Relaxed structures from a DFT study of the aqueous cleavage of the B-O bond of [BF3-OH]⁻ by HF with H3O⁺; 3 further explicit waters, its parts already together

They can include metastable forms and fragments. Learned potentials proposed many of the starting structures.

The reactants' complex (1 B, 4 F, 11 H and 5 O atoms, singlet), relaxed in B3LYP-D4 in a continuum of water:
21
pbc="F F F"
F 1.855 -1.668 0.184
B 1.174 -1.751 -1.079
F 1.817 -2.741 -1.842
F 1.308 -0.492 -1.726
O -0.236 -2.029 -0.91
F -0.901 -0.06 2.598
O -1.887 1.735 -0.817
O -1.921 -0.553 0.303
O 1.235 0.475 1.761
O 0.814 1.926 -0.468
H -1.221 -1.135 -0.188
H -0.402 -2.949 -0.655
H 1.105 1.139 1.029
H -0.933 1.973 -0.709
H -2.383 2.396 -0.309
H -1.951 0.374 -0.159
H -1.578 -0.396 1.237
H 1.547 -0.331 1.293
H 0.11 0.201 2.229
H 1.356 2.692 -0.716
H 1.093 1.193 -1.054

The products' complex (1 B, 4 F, 11 H and 5 O atoms, singlet), relaxed in B3LYP-D4 in a continuum of water:
21
pbc="F F F"
F 0.982 1.815 1.417
B -0.364 1.707 1.837
F -1.205 1.672 0.698
F -0.7 2.798 2.64
O -0.4 2.033 -1.935
F -0.532 0.504 2.565
O 2.052 -0.429 0.046
O -1.193 -1.927 -1.101
O 0.095 -1.922 1.324
O 0.59 -0.343 -2.049
H -0.74 2.05 -1.017
H -0.214 -1.179 1.878
H 1.513 -1.085 0.547
H 1.865 0.413 0.504
H -1.174 2.18 -2.5
H -1.213 -2.813 -1.495
H -0.155 -0.992 -1.763
H -0.81 -2.044 -0.196
H 0.177 -2.683 1.919
H 0.18 0.595 -2.069
H 1.247 -0.35 -1.249
